Relaxed structures: I4/mmm Ba3In2O6(001) on I4/mmm Ba2ZnN2(001)

1 cell of Ba3In2O6(001) on 1 of Ba2ZnN2(001), with [100] along [010]; the film is strained by −1.1% and −1.1% in the plane and +0.9% along its normal. The learned potential PET-MAD placed the film on the substrate, for up to three pairs of terminations. DFT then relaxed up to 6 Å on each side of the interface, with the rest of the substrate held and the rest of the film rigid, and the same atoms of each slab alone.

The interface (17 Ba, 6 In, 8 N, 18 O and 4 Zn atoms), relaxed in r2SCAN+rVV10:
53
Lattice="4.1458 0 0 0 4.1458 0 0 0 71.68" pbc="T T F"
Ba 0.011 4.144 7.747
N 2.083 2.071 8.134
Zn 2.076 2.073 9.94
N 2.069 2.079 11.757
Ba 4.143 4.145 11.898
Ba 2.073 2.073 14.332
N 0 0 14.514
Zn 0 0 16.338
N 0 0 18.162
Ba 2.073 2.073 18.344
Ba 0 0 20.789
N 2.073 2.073 20.971
Zn 2.073 2.073 22.795
N 2.073 2.073 24.619
Ba 0 0 24.801
Ba 2.076 2.07 27.235
N 4.144 0.001 27.437
Zn 0.011 4.137 29.256
Ba 2.09 2.058 31.14
N 0.022 4.128 31.076
O 2.096 2.056 33.604
Ba 0.021 4.128 33.85
In 2.096 2.055 35.684
O 0.023 2.055 36.063
O 2.096 4.128 36.063
Ba 0.023 4.128 37.875
O 0.022 2.055 39.691
O 2.098 4.128 39.69
In 2.095 2.055 40.102
Ba 0.022 4.127 41.859
O 2.095 2.054 42.194
O 0.022 4.127 44.425
Ba 2.095 2.054 44.761
In 0.022 4.127 46.517
O 0.024 2.054 46.929
O 2.095 4.129 46.929
Ba 2.096 2.055 48.747
O 0.025 2.055 50.565
O 2.095 4.128 50.566
In 0.022 4.128 50.978
Ba 2.095 2.055 52.734
O 0.022 4.127 53.07
O 2.095 2.054 55.3
Ba 0.023 4.127 55.636
In 2.095 2.054 57.392
O 0.022 2.056 57.804
O 2.097 4.127 57.804
Ba 0.023 4.127 59.63
O 0.023 2.054 61.45
O 2.095 4.128 61.451
In 2.096 2.056 61.865
Ba 0.025 4.125 63.62
O 2.092 2.059 63.931

The strained slab of I4/mmm Ba3In2O6(001) alone (9 Ba, 6 In and 18 O atoms), relaxed in r2SCAN+rVV10:
33
Lattice="4.1458 0 0 0 4.1458 0 0 0 44.8" pbc="T T F"
O 2.092 2.07 7.216
Ba 0.034 4.111 7.525
In 2.1 2.05 9.284
O 0.025 2.051 9.697
O 2.099 4.123 9.699
Ba 0.026 4.123 11.519
O 0.024 2.052 13.344
O 2.1 4.125 13.343
In 2.097 2.051 13.755
Ba 0.025 4.124 15.512
O 2.098 2.051 15.847
O 0.025 4.124 18.078
Ba 2.098 2.051 18.414
In 0.025 4.124 20.17
O 0.027 2.051 20.582
O 2.098 4.126 20.582
Ba 2.099 2.052 22.4
O 0.027 2.052 24.218
O 2.097 4.125 24.219
In 0.024 4.124 24.631
Ba 2.098 2.051 26.387
O 0.025 4.124 26.723
O 2.098 2.051 28.953
Ba 0.025 4.124 29.289
In 2.098 2.051 31.045
O 0.025 2.053 31.457
O 2.099 4.124 31.457
Ba 0.025 4.124 33.282
O 0.025 2.051 35.102
O 2.097 4.125 35.104
In 2.099 2.053 35.518
Ba 0.028 4.122 37.273
O 2.095 2.056 37.584
